Relaxed structures from a DFT study of one Pt atom on free-standing graphene with a single C vacancy, at 4% biaxial tension

They can include metastable forms and reference structures, such as a clean host or a free molecule. Learned potentials proposed many of the starting structures, and made any amorphous part.

A slab (C71Pt), relaxed in r2SCAN+rVV10:
72
Lattice="15.3176 0 0 -7.6588 13.2655 0 0 0 14" pbc="T T F"
C 5.136 0 6.477
C 7.657 0.001 6.474
C 10.177 0 6.477
C 2.578 1.49 6.532
C 5.12 1.476 6.485
C 7.657 1.475 6.478
C 10.194 1.476 6.485
C 12.736 1.49 6.531
C 3.838 2.217 6.498
C 6.385 2.214 6.482
C 8.929 2.214 6.481
C 11.476 2.217 6.498
C -1.307 2.283 6.548
C 1.303 2.284 6.55
C -1.296 3.741 6.49
C 1.293 3.741 6.491
C 3.837 3.697 6.486
C 6.384 3.687 6.483
C 8.93 3.687 6.483
C 11.477 3.697 6.485
C 5.109 4.425 6.482
C 7.657 4.422 6.483
C 10.205 4.424 6.481
C -2.571 4.45 6.477
C -0.002 4.457 6.486
C 2.567 4.45 6.478
C -2.559 5.91 6.473
C -0.002 5.917 6.476
C 2.556 5.911 6.474
C 5.104 5.896 6.478
C 7.657 5.891 6.483
C 10.21 5.896 6.478
C -1.28 6.644 6.474
C 1.275 6.644 6.474
C 3.828 6.633 6.474
C 6.381 6.628 6.481
C 8.933 6.628 6.481
C 11.486 6.633 6.474
C -3.821 8.096 6.473
C -1.275 8.109 6.474
C 1.271 8.109 6.474
C 3.817 8.096 6.473
C 6.375 8.092 6.485
C 8.939 8.092 6.485
C -2.546 8.838 6.473
C -0.002 8.844 6.475
C 2.542 8.838 6.474
C 5.087 8.816 6.477
C 7.657 8.832 6.498
C 10.226 8.816 6.476
C -5.068 10.274 6.489
C -2.536 10.307 6.474
C -0.002 10.314 6.474
C 2.533 10.307 6.475
C 5.064 10.274 6.49
C 7.657 10.286 6.532
C -6.336 10.994 6.549
C -3.801 11.037 6.485
C 3.797 11.037 6.486
C 6.332 10.994 6.549
C -1.269 11.05 6.473
C 1.265 11.05 6.474
C -3.773 12.516 6.489
C -1.263 12.525 6.473
C 1.26 12.525 6.473
C 3.77 12.516 6.489
C -5.031 13.255 6.549
C 5.027 13.255 6.548
C -0.002 1.708 6.665
C -6.182 12.412 6.666
C 6.178 12.412 6.665
Pt 15.315 0 7.527
